Relaxed structures: Pm-3m TbHg(100) on P41212 MgAs4(100)

6 cells of TbHg(100) on 1 of MgAs4(100), with [011] along [010]; the film is strained by +3.4% and +1.1% in the plane and −2.6% along its normal. The learned potential PET-MAD placed the film on the substrate, for up to three pairs of terminations. DFT then relaxed up to 6 Å on each side of the interface, with the rest of the substrate held and the rest of the film rigid, and the same atoms of each slab alone.

The interface (72 As, 24 Hg, 18 Mg and 24 Tb atoms), relaxed in r2SCAN+rVV10:
138
Lattice="5.4005 0 0 0 15.8457 0 0 0 51.2" pbc="T T F"
As 3.163 13.802 6.547
Mg 1.707 11.593 6.751
As 2.862 9.39 7.267
As 0.354 0.22 7.791
As 4.816 12.487 7.751
As 2.418 14.98 8.553
Mg 1.173 8.073 8.812
As 5.264 2.165 8.919
As 3.48 10.894 9.092
As 4.889 5.956 9.232
As 0.485 13.808 9.532
As 1.848 3.292 9.774
As 0.074 10.016 10.169
As 3.167 7.163 10.441
Mg 4.325 0.043 10.523
As 0.377 4.742 11.136
Mg 1.678 11.896 11.159
As 2.805 1.98 11.577
As 4.465 8.673 11.886
As 3.265 13.885 12.03
As 2.162 5.942 12.273
As 0.946 0.746 12.51
As 2.577 9.904 12.688
As 5.04 12.63 13.095
Mg 3.766 3.961 13.216
Mg 1.066 7.923 13.783
As 2.34 15.1 13.904
As 5.277 1.98 14.311
As 3.646 11.138 14.489
As 4.862 5.942 14.726
As 0.538 13.865 14.973
As 1.754 3.215 15.21
As 0.124 9.903 15.388
As 3.061 7.177 15.795
Mg 4.334 0 15.916
Mg 1.634 11.884 16.484
As 0.361 4.708 16.604
As 2.824 1.981 17.012
As 4.455 8.669 17.189
As 3.238 13.865 17.426
As 2.162 5.942 17.673
As 0.946 0.746 17.91
As 2.577 9.904 18.088
As 5.04 12.63 18.496
Mg 3.766 3.961 18.616
Mg 1.066 7.923 19.184
As 2.34 15.1 19.304
As 5.277 1.98 19.712
As 3.646 11.138 19.89
As 4.862 5.942 20.126
As 0.538 13.865 20.374
As 1.754 3.215 20.611
As 0.124 9.903 20.788
As 3.061 7.177 21.196
Mg 4.334 0 21.316
Mg 1.634 11.884 21.884
As 0.361 4.708 22.004
As 2.824 1.981 22.412
As 4.455 8.669 22.59
As 3.238 13.865 22.827
As 2.162 5.942 23.074
As 0.946 0.746 23.311
As 2.577 9.904 23.489
As 5.04 12.63 23.896
Mg 3.766 3.961 24.017
Mg 1.066 7.923 24.584
As 2.34 15.1 24.705
As 5.277 1.98 25.112
As 3.646 11.138 25.29
As 4.809 5.953 25.535
As 0.61 13.802 25.781
As 1.762 3.232 25.918
As 0.081 9.867 26.273
As 2.966 7.098 26.632
Mg 4.419 15.808 26.659
As 0.405 4.698 27.339
Mg 1.644 11.753 27.502
As 2.733 1.852 27.648
As 4.312 8.58 27.983
As 3.371 13.799 28.038
As 2.056 5.961 28.626
As 0.683 1.038 28.784
Mg 3.913 3.971 29.016
As 5.268 12.932 29.246
As 2.63 9.665 29.391
As 1.65 14.687 29.588
Tb 0.386 7.8 30.308
Mg 2.599 1.78 30.411
As 5.293 5.107 31.091
As 2.321 12.451 31.592
As 4.759 15.525 31.606
Tb 2.582 5.02 32.042
Tb 5.153 2.37 32.099
Tb 5.008 12.677 32.113
Tb 2.709 9.803 32.251
Tb 2.139 15.197 32.423
Hg 5.366 9.87 33.707
Hg 2.346 2.221 33.875
Hg 2.199 7.349 33.964
Hg 5.218 4.726 34.151
Hg 2.261 12.629 34.316
Hg 4.961 15.155 34.347
Tb 4.976 7.429 35.619
Tb 5.056 2.125 35.805
Tb 2.425 4.751 35.808
Tb 4.991 12.485 35.814
Tb 2.345 9.895 35.877
Tb 2.278 15.334 35.916
Hg 2.324 2.063 37.639
Hg 5.024 4.704 37.639
Hg 2.324 7.345 37.639
Hg 5.024 9.986 37.639
Hg 2.324 12.627 37.639
Hg 5.024 15.267 37.639
Tb 5.024 2.063 39.439
Tb 2.324 4.704 39.439
Tb 5.024 7.345 39.439
Tb 2.324 9.986 39.439
Tb 5.024 12.627 39.439
Tb 2.324 15.267 39.439
Hg 2.323 2.068 41.209
Hg 5.023 4.709 41.209
Hg 2.323 7.35 41.209
Hg 5.023 9.991 41.209
Hg 2.323 12.632 41.209
Hg 5.023 15.273 41.209
Tb 5.023 2.056 43.062
Tb 2.323 4.697 43.062
Tb 5.023 7.338 43.062
Tb 2.323 9.979 43.062
Tb 5.023 12.62 43.062
Tb 2.323 15.261 43.062
Hg 2.317 2.054 44.638
Hg 5.018 4.695 44.638
Hg 2.317 7.336 44.638
Hg 5.018 9.977 44.638
Hg 2.317 12.618 44.638
Hg 5.018 15.259 44.638

The strained slab of Pm-3m TbHg(100) alone (24 Hg and 24 Tb atoms), relaxed in r2SCAN+rVV10:
48
Lattice="5.4005 0 0 0 15.8457 0 0 0 25.6" pbc="T T F"
Tb 4.991 2.078 6.747
Tb 2.29 4.718 6.746
Tb 4.99 7.36 6.745
Tb 2.29 10.003 6.745
Tb 4.991 12.644 6.747
Tb 2.291 15.283 6.747
Hg 2.29 2.079 8.206
Hg 4.99 4.72 8.204
Hg 2.289 7.361 8.201
Hg 4.99 10.001 8.202
Hg 2.291 12.642 8.206
Hg 4.991 15.284 8.207
Tb 4.99 2.079 10.187
Tb 2.289 4.72 10.186
Tb 4.99 7.36 10.186
Tb 2.29 9.999 10.186
Tb 4.99 12.64 10.187
Tb 2.29 15.282 10.187
Hg 2.289 2.077 11.944
Hg 4.989 4.718 11.944
Hg 2.289 7.359 11.944
Hg 4.989 10 11.944
Hg 2.289 12.641 11.944
Hg 4.989 15.282 11.944
Tb 4.989 2.077 13.743
Tb 2.289 4.718 13.743
Tb 4.989 7.359 13.743
Tb 2.289 10 13.743
Tb 4.989 12.641 13.743
Tb 2.289 15.282 13.743
Hg 2.288 2.082 15.513
Hg 4.988 4.723 15.513
Hg 2.288 7.364 15.513
Hg 4.988 10.005 15.513
Hg 2.288 12.646 15.513
Hg 4.988 15.287 15.513
Tb 4.988 2.07 17.367
Tb 2.288 4.711 17.367
Tb 4.988 7.352 17.367
Tb 2.288 9.993 17.367
Tb 4.988 12.634 17.367
Tb 2.288 15.275 17.367
Hg 2.282 2.068 18.943
Hg 4.983 4.709 18.943
Hg 2.282 7.35 18.943
Hg 4.983 9.991 18.943
Hg 2.282 12.632 18.943
Hg 4.983 15.273 18.943
